Relaxed crystal structures

Na2WO4 (Fd-3m), relaxed in r2SCAN0:
{"group": "Fd-3m", "origin": 2, "cell": {"a": 9.047}, "sites": [["Na", "16c", 0, 0, 0], ["W", "8b", 0.375, 0.375, 0.375], ["O", "32e", 0.2621, 0.2621, 0.2621]]}
